Relaxed structures: Fm-3m Au(111) on Fd-3m ZnCr2O4(111)

8 cells of Au(111) on 2 of ZnCr2O4(111), with [10-1] along [10-1]; the film is strained by +1.5% and +0.7% in the plane and −1.5% along its normal. The learned potential PET-MAD placed the film on the substrate, for up to three pairs of terminations. DFT then relaxed up to 6 Å on each side of the interface, with the rest of the substrate held and the rest of the film rigid, and the same atoms of each slab alone.

The interface (Au40Cr32O64Zn16), relaxed in r2SCAN+rVV10:
152
Lattice="5.8641 0 0 -0.0701 10.1971 0 0 0 44.8" pbc="T T F"
O 5.233 8.032 6.523
Zn 5.697 6.668 7.733
Cr 4.554 9.121 7.743
Zn 1.64 0.892 8.56
O 3.168 10.058 8.679
O 0.268 5.208 8.842
O 5.789 10.15 8.83
O 1.576 2.715 8.908
O 4.422 2.58 8.989
O 1.437 7.649 9.082
O 4.448 7.759 9.093
Cr 0.04 3.511 9.722
Cr 4.555 0.925 9.987
Cr 2.942 8.467 10.02
Cr 2.971 3.265 10.053
Cr 0.021 8.537 10.15
Cr 1.333 6.044 10.151
O 1.609 4.336 10.963
O 4.41 9.461 11.049
O 4.461 4.139 11.093
O 3.169 1.748 11.204
O 5.846 1.849 11.151
O 2.799 6.896 11.212
O 1.524 9.264 11.178
O 0.125 6.954 11.33
Zn 4.387 5.942 11.826
Zn 1.53 0.914 11.859
Cr 4.547 2.618 12.397
Cr 1.54 7.726 12.475
Zn 1.574 4.322 12.987
Zn 4.46 9.435 13.019
O 4.502 1.076 13.681
O -0.018 3.402 13.709
O 3.16 3.383 13.681
O 1.535 6.175 13.681
O 0.193 8.481 13.681
O 2.88 8.501 13.709
O 1.57 0.914 13.795
O 4.467 6.012 13.795
Cr 0.105 1.768 14.837
Cr 3.037 1.768 14.837
Cr 4.486 4.317 14.837
Cr 0.07 6.866 14.837
Cr 3.002 6.866 14.837
Cr 1.519 9.415 14.837
O 4.504 2.621 15.879
O 1.537 7.72 15.879
O 0.228 0.133 15.965
O 2.915 0.152 15.993
O 1.572 2.459 15.993
O 3.125 5.231 15.965
O 5.812 5.251 15.993
O 4.469 7.557 15.993
Zn 1.536 4.306 16.636
Zn 4.433 9.405 16.636
Cr 1.554 0.904 17.235
Cr 4.451 6.003 17.235
Zn 4.468 2.6 17.835
Zn 1.501 7.699 17.835
O 0.193 1.656 18.478
O 2.88 1.676 18.506
O 4.432 4.448 18.478
O 3.09 6.754 18.478
O 5.777 6.774 18.506
O 1.465 9.546 18.478
O 1.5 4.285 18.592
O 4.397 9.384 18.592
Cr 0.07 0.041 19.634
Cr 3.002 0.041 19.634
Cr 1.519 2.59 19.634
Cr 0.035 5.139 19.634
Cr 2.967 5.139 19.634
Cr 4.416 7.689 19.634
O 1.537 0.895 20.676
O 4.434 5.993 20.676
O 4.469 0.732 20.791
O 0.158 3.504 20.762
O 2.845 3.524 20.791
O 1.502 5.831 20.791
O 3.055 8.603 20.762
O 5.742 8.623 20.791
Zn 1.469 7.677 21.44
Zn 4.433 2.586 21.47
Cr 1.475 4.265 22.034
Cr 4.38 9.379 22.012
Zn 1.557 0.929 22.638
Zn 4.438 5.982 22.629
O 5.748 10.134 23.234
O 1.497 2.748 23.301
O 0.131 5.02 23.271
O 2.814 5.073 23.258
O 4.364 7.832 23.252
O 3.054 10.158 23.281
O 4.394 2.566 23.44
O 1.459 7.678 23.388
Cr 4.594 0.836 24.376
Cr 2.982 3.58 24.426
Cr 1.437 5.956 24.408
Cr -0.038 8.505 24.401
Cr 2.949 8.56 24.424
Cr 0.029 3.416 24.523
O 1.526 4.306 25.421
O 4.426 9.41 25.395
O 5.833 1.719 25.476
O 4.386 4.163 25.513
O 0.053 6.861 25.507
O 2.789 6.901 25.556
O 1.412 9.209 25.591
Zn 4.378 5.876 26.338
Cr 1.444 7.637 26.648
Zn 0.899 0.632 26.68
O 2.586 8.258 27.969
Au 2.668 0.141 28.591
Au 5.621 4.751 28.646
Au 4.355 7.236 28.593
Au 1.195 2.413 28.689
Au 4.188 2.392 28.705
Au 2.715 4.805 28.702
Au 5.503 10.014 28.879
Au 1.073 7.147 29.181
Au 1.195 3.981 31.133
Au 4.037 9.061 31.09
Au 2.671 1.422 31.164
Au 5.585 1.459 31.19
Au 4.102 3.938 31.158
Au 2.692 6.496 31.232
Au 1.153 9.11 31.181
Au 5.489 6.48 31.285
Au 1.19 0.564 33.512
Au 4.122 0.564 33.512
Au 2.639 3.113 33.512
Au 5.571 3.113 33.512
Au 1.155 5.662 33.512
Au 4.087 5.662 33.512
Au 2.603 8.211 33.512
Au 5.536 8.211 33.512
Au 1.175 2.264 35.845
Au 4.107 2.264 35.845
Au 2.623 4.813 35.845
Au 5.555 4.813 35.845
Au 1.14 7.362 35.845
Au 4.072 7.362 35.845
Au 2.588 9.911 35.845
Au 5.52 9.911 35.845
Au 2.643 1.409 38.231
Au 5.575 1.409 38.231
Au 1.159 3.958 38.231
Au 4.091 3.958 38.231
Au 2.608 6.508 38.231
Au 5.54 6.508 38.231
Au 1.124 9.057 38.231
Au 4.056 9.057 38.231

The strained slab of Fm-3m Au(111) alone (Au40), relaxed in r2SCAN+rVV10:
40
Lattice="5.8641 0 0 -0.0701 10.1971 0 0 0 23.04" pbc="T T F"
Au 1.167 2.28 6.866
Au 4.099 2.281 6.866
Au 2.615 4.83 6.866
Au 5.547 4.83 6.865
Au 1.131 7.379 6.866
Au 4.065 7.379 6.866
Au 2.583 9.927 6.866
Au 5.515 9.929 6.866
Au 2.627 1.428 9.202
Au 5.559 1.429 9.203
Au 1.143 3.978 9.202
Au 4.075 3.978 9.203
Au 2.592 6.527 9.202
Au 5.524 6.526 9.203
Au 1.109 9.076 9.203
Au 4.042 9.076 9.203
Au 1.156 0.56 11.523
Au 4.088 0.56 11.523
Au 2.604 3.109 11.523
Au 5.537 3.109 11.523
Au 1.121 5.658 11.523
Au 4.053 5.658 11.523
Au 2.57 8.207 11.523
Au 5.502 8.207 11.523
Au 1.141 2.26 13.855
Au 4.073 2.26 13.855
Au 2.589 4.809 13.855
Au 5.521 4.809 13.855
Au 1.106 7.358 13.855
Au 4.038 7.358 13.855
Au 2.554 9.908 13.855
Au 5.486 9.908 13.855
Au 2.609 1.405 16.241
Au 5.541 1.405 16.241
Au 1.125 3.954 16.241
Au 4.057 3.954 16.241
Au 2.574 6.504 16.241
Au 5.506 6.504 16.241
Au 1.09 9.053 16.241
Au 4.022 9.053 16.241

The interface (Au40Cr32O64Zn16), relaxed in r2SCAN+rVV10:
152
Lattice="5.8641 0 0 -0.0701 10.1971 0 0 0 44.8" pbc="T T F"
O 0.058 9.345 6.539
Zn 1.468 9.624 7.722
Cr 4.679 9.455 7.792
O 3.112 10.088 8.562
Zn 4.53 6.019 8.717
O 2.951 5.098 9.039
O 4.503 7.901 8.97
O 0.04 0.064 9.122
O 0.239 5.099 9.052
O 1.54 7.857 9.086
O 4.553 2.707 9.191
Cr 1.589 6.083 9.915
Cr 4.622 1.05 10.133
Cr 3 8.611 10.098
Cr 0.026 3.643 10.209
Cr 3.173 3.622 10.178
Cr 0.09 8.624 10.206
O 1.604 4.24 11.104
O 4.399 9.502 11.128
O 3.19 1.887 11.222
O 2.877 6.978 11.243
O 0.03 1.939 11.324
O 0.224 6.989 11.268
O 1.566 9.312 11.315
O 4.515 4.251 11.425
Zn 1.618 0.969 11.929
Zn 4.483 6.139 11.966
Cr 1.561 7.716 12.521
Cr 4.515 2.629 12.563
Zn 1.569 4.321 13.099
Zn 4.46 9.427 13.12
O 4.502 1.076 13.784
O -0.018 3.402 13.812
O 3.16 3.383 13.784
O 1.535 6.175 13.784
O 0.193 8.481 13.784
O 2.88 8.501 13.812
O 1.57 0.914 13.898
O 4.467 6.012 13.898
Cr 0.105 1.768 14.94
Cr 3.037 1.768 14.94
Cr 4.486 4.317 14.94
Cr 0.07 6.866 14.94
Cr 3.002 6.866 14.94
Cr 1.519 9.415 14.94
O 4.504 2.621 15.982
O 1.537 7.72 15.982
O 0.228 0.133 16.068
O 2.915 0.152 16.096
O 1.572 2.459 16.096
O 3.125 5.231 16.068
O 5.812 5.251 16.096
O 4.469 7.557 16.096
Zn 1.536 4.306 16.739
Zn 4.433 9.405 16.739
Cr 1.554 0.904 17.339
Cr 4.451 6.003 17.339
Zn 4.468 2.6 17.939
Zn 1.501 7.699 17.939
O 0.193 1.656 18.581
O 2.88 1.676 18.609
O 4.432 4.448 18.581
O 3.09 6.754 18.581
O 5.777 6.774 18.609
O 1.465 9.546 18.581
O 1.5 4.285 18.695
O 4.397 9.384 18.695
Cr 0.07 0.041 19.737
Cr 3.002 0.041 19.737
Cr 1.519 2.59 19.737
Cr 0.035 5.139 19.737
Cr 2.967 5.139 19.737
Cr 4.416 7.689 19.737
O 1.537 0.895 20.779
O 4.434 5.993 20.779
O 4.469 0.732 20.894
O 0.158 3.504 20.866
O 2.845 3.524 20.894
O 1.502 5.831 20.894
O 3.055 8.603 20.866
O 5.742 8.623 20.894
Zn 4.434 2.577 21.58
Zn 1.467 7.679 21.553
Cr 1.482 4.287 22.12
Cr 4.381 9.376 22.128
Zn 1.5 0.791 22.727
Zn 4.398 5.947 22.748
O 1.452 2.698 23.295
O 4.356 7.809 23.345
O 0.118 4.983 23.392
O 2.811 5.011 23.419
O 3.039 10.13 23.362
O 5.689 10.149 23.388
O 4.395 2.583 23.549
O 1.428 7.629 23.495
Cr 0.104 3.276 24.533
Cr 2.811 3.281 24.521
Cr 1.442 5.895 24.521
Cr 2.918 8.536 24.504
Cr 5.801 8.529 24.501
Cr 4.417 0.86 24.625
O 1.46 4.217 25.522
O 4.37 9.34 25.517
O 3.002 1.758 25.561
O 5.813 1.752 25.597
O 0.027 6.858 25.622
O 1.423 9.218 25.638
O 2.781 6.908 25.667
Zn 1.48 0.881 26.416
Cr 1.372 7.605 26.731
Zn 4.343 6.424 26.757
O 1.442 6.287 28.038
Au 3.046 4.94 28.499
Au 5.703 4.956 28.518
Au 2.986 0.258 28.613
Au 5.837 0.25 28.616
Au 4.396 2.583 28.586
Au 1.457 2.624 28.68
Au 4.371 7.982 28.88
Au 1.437 8.245 29.216
Au 1.446 4.624 31.041
Au 2.943 2.147 31.137
Au 5.837 2.146 31.138
Au 4.375 4.619 31.118
Au 4.334 9.784 31.145
Au 2.928 7.099 31.206
Au 5.808 7.098 31.206
Au 1.401 9.913 31.27
Au 1.464 1.283 33.498
Au 4.396 1.283 33.498
Au -0.02 3.833 33.498
Au 2.912 3.833 33.498
Au 1.429 6.382 33.498
Au 4.361 6.382 33.498
Au -0.055 8.931 33.498
Au 2.877 8.931 33.498
Au 0 0.434 35.831
Au 2.932 0.434 35.831
Au 1.448 2.983 35.831
Au 4.38 2.983 35.831
Au -0.035 5.533 35.831
Au 2.897 5.533 35.831
Au 1.413 8.082 35.831
Au 4.345 8.082 35.831
Au 2.916 2.129 38.216
Au 5.848 2.129 38.216
Au 1.433 4.678 38.216
Au 4.365 4.678 38.216
Au 2.881 7.227 38.216
Au 5.813 7.227 38.216
Au 1.398 9.777 38.216
Au 4.33 9.777 38.216
